Relaxed structures: Pm-3m KMgF3(100) on Pm-3m PbTiO3(100)

1 cell of KMgF3(100) on 1 of PbTiO3(100), with [001] along [010]; the film is strained by −0.5% and −0.5% in the plane and +0.5% along its normal. The learned potential PET-MAD placed the film on the substrate, for up to three pairs of terminations. DFT then relaxed up to 6 Å on each side of the interface, with the rest of the substrate held and the rest of the film rigid, and the same atoms of each slab alone.

The interface (15 F, 5 K, 5 Mg, 15 O, 5 Pb and 5 Ti atoms), relaxed in r2SCAN+rVV10:
50
Lattice="3.9296 0 0 0 3.9296 0 0 0 51.2" pbc="T T F"
Pb 0.438 0.048 6.811
O 1.829 1.958 6.797
O 3.89 1.934 8.718
Ti 2.093 1.986 8.671
O 1.842 3.921 8.68
Pb 0.21 0.032 10.726
O 1.879 1.951 10.693
O 1.965 0 12.654
O 0 1.965 12.654
Ti 1.965 1.965 12.654
Pb 0 0 14.619
O 1.965 1.965 14.619
O 1.965 0 16.584
O 0 1.965 16.584
Ti 1.965 1.965 16.584
Pb 0 0 18.548
O 1.965 1.965 18.548
O 0.033 1.92 20.5
Ti 1.903 2.027 20.489
O 2.01 3.898 20.5
Pb 3.805 0.126 22.543
O 2.024 1.907 22.485
O 0.048 1.918 24.435
Ti 1.887 2.044 24.373
O 2.014 3.884 24.435
F 1.988 1.944 26.449
K 0.002 0.001 26.457
F 0.015 1.955 28.452
Mg 1.98 1.954 28.456
F 1.979 3.918 28.452
F 1.981 1.954 30.444
K 0.016 3.918 30.44
F 0.017 1.954 32.434
Mg 1.982 1.954 32.434
F 1.982 3.919 32.434
F 1.982 1.954 34.419
K 0.017 3.919 34.419
F 0.017 1.954 36.403
Mg 1.982 1.954 36.403
F 1.982 3.919 36.403
F 1.982 1.954 38.388
K 0.017 3.919 38.388
F 0.017 1.954 40.383
Mg 1.982 1.956 40.373
F 1.979 3.92 40.381
F 1.979 1.954 42.359
K 0.015 3.918 42.416
Mg 1.979 1.954 44.302
F 0.014 1.954 44.415
F 1.976 3.918 44.418

The strained slab of Pm-3m KMgF3(100) alone (15 F, 5 K and 5 Mg atoms), relaxed in r2SCAN+rVV10:
25
Lattice="3.9296 0 0 0 3.9296 0 0 0 32" pbc="T T F"
F 1.982 1.955 7.02
K 0.019 3.918 7.089
F 0.018 1.954 9.023
Mg 1.983 1.955 9.001
F 1.983 3.919 9.023
F 1.984 1.955 11.002
K 0.02 3.919 11.013
F 0.02 1.955 12.995
Mg 1.985 1.955 12.995
F 1.985 3.92 12.995
F 1.985 1.955 14.98
K 0.02 3.92 14.98
F 0.02 1.955 16.965
Mg 1.985 1.955 16.965
F 1.985 3.92 16.965
F 1.985 1.955 18.949
K 0.02 3.92 18.949
F 0.02 1.955 20.944
Mg 1.986 1.957 20.934
F 1.982 3.921 20.942
F 1.982 1.955 22.921
K 0.018 3.919 22.977
Mg 1.982 1.955 24.863
F 0.017 1.955 24.976
F 1.979 3.919 24.979

The interface (15 F, 5 K, 5 Mg, 15 O, 5 Pb and 5 Ti atoms), relaxed in r2SCAN+rVV10:
50
Lattice="3.9296 0 0 0 3.9296 0 0 0 51.2" pbc="T T F"
Pb 0.438 0.048 6.734
O 1.829 1.958 6.72
O 3.89 1.934 8.641
Ti 2.093 1.986 8.594
O 1.842 3.921 8.603
Pb 0.21 0.032 10.649
O 1.879 1.951 10.616
O 1.965 0 12.577
O 0 1.965 12.577
Ti 1.965 1.965 12.577
Pb 0 0 14.542
O 1.965 1.965 14.542
O 1.965 0 16.506
O 0 1.965 16.506
Ti 1.965 1.965 16.506
Pb 0 0 18.471
O 1.965 1.965 18.471
O 2.013 0.032 20.409
Ti 1.905 1.902 20.406
O 0.035 2.005 20.426
O 2.018 2.024 22.41
Pb 3.812 3.804 22.5
O 1.996 0.06 24.241
Ti 1.911 1.843 24.277
O 0.028 2.039 24.494
F 1.973 2.096 26.377
Mg 0.003 2.162 26.588
F 0.01 0.183 26.762
K 1.971 0.186 28.572
F 0.005 2.151 28.576
F 0.006 0.186 30.572
Mg 0.006 2.151 30.567
F 1.971 2.15 30.56
K 1.971 0.185 32.558
F 0.006 2.15 32.558
F 0.006 0.185 34.542
Mg 0.006 2.15 34.542
F 1.971 2.15 34.542
K 1.971 0.185 36.527
F 0.006 2.15 36.527
F 0.006 0.185 38.512
Mg 0.006 2.15 38.512
F 1.971 2.15 38.512
K 1.968 0.182 40.492
F 0.004 2.15 40.502
F 0.005 0.185 42.486
Mg 0.003 2.15 42.5
F 1.968 2.15 42.486
K 1.97 0.184 44.416
F 0.003 2.15 44.486

The strained slab of Pm-3m KMgF3(100) alone (15 F, 5 K and 5 Mg atoms), relaxed in r2SCAN+rVV10:
25
Lattice="3.9296 0 0 0 3.9296 0 0 0 32" pbc="T T F"
F 0.001 0.182 7.02
F 1.967 2.147 7.023
Mg 0.003 2.148 7.136
K 1.969 0.182 9.025
F 0.004 2.148 9.081
F 0.004 0.183 11.059
Mg 0.006 2.149 11.068
F 1.97 2.148 11.059
K 1.971 0.183 13.052
F 0.006 2.148 13.052
F 0.006 0.183 15.037
Mg 0.006 2.148 15.037
F 1.971 2.148 15.037
K 1.971 0.183 17.021
F 0.006 2.148 17.021
F 0.006 0.183 19.006
Mg 0.006 2.148 19.006
F 1.971 2.148 19.006
K 1.968 0.179 20.986
F 0.004 2.148 20.997
F 0.005 0.183 22.98
Mg 0.003 2.148 22.995
F 1.968 2.148 22.98
K 1.97 0.182 24.91
F 0.003 2.148 24.98

The interface (15 F, 5 K, 5 Mg, 15 O, 5 Pb and 5 Ti atoms), relaxed in r2SCAN+rVV10:
50
Lattice="3.9296 0 0 0 3.9296 0 0 0 51.2" pbc="T T F"
O 2.028 0.051 6.785
O 0.057 2.022 6.781
Ti 1.885 1.895 6.925
Pb 3.807 3.829 8.617
O 2.018 2.011 8.75
O 2.021 0.035 10.75
O 0.043 2.012 10.748
Ti 1.895 1.903 10.77
Pb 0 0 12.69
O 1.965 1.965 12.69
O 1.965 0 14.655
O 0 1.965 14.655
Ti 1.965 1.965 14.655
Pb 0 0 16.62
O 1.965 1.965 16.62
O 1.965 0 18.585
O 0 1.965 18.585
Ti 1.965 1.965 18.585
O 1.905 2.018 20.545
Pb 0.14 3.808 20.515
O 1.879 0.036 22.525
O 3.891 2.045 22.525
Ti 2.046 1.891 22.552
Pb 0.206 3.743 24.397
O 1.883 2.04 24.458
Mg 1.986 1.947 26.513
F 0.011 1.978 26.566
F 1.953 3.921 26.563
F 1.979 1.955 28.52
K 0.013 3.919 28.538
F 0.013 1.958 30.514
Mg 1.978 1.958 30.51
F 1.978 3.922 30.514
F 1.978 1.958 32.502
K 0.013 3.923 32.502
F 0.013 1.958 34.486
Mg 1.978 1.958 34.486
F 1.978 3.923 34.486
F 1.978 1.958 36.471
K 0.013 3.923 36.471
F 0.013 1.958 38.455
Mg 1.978 1.958 38.455
F 1.978 3.923 38.455
F 1.976 1.958 40.446
K 0.01 3.919 40.436
F 0.01 1.958 42.429
Mg 1.975 1.958 42.444
F 1.977 3.922 42.429
F 1.975 1.958 44.429
K 0.012 3.922 44.36
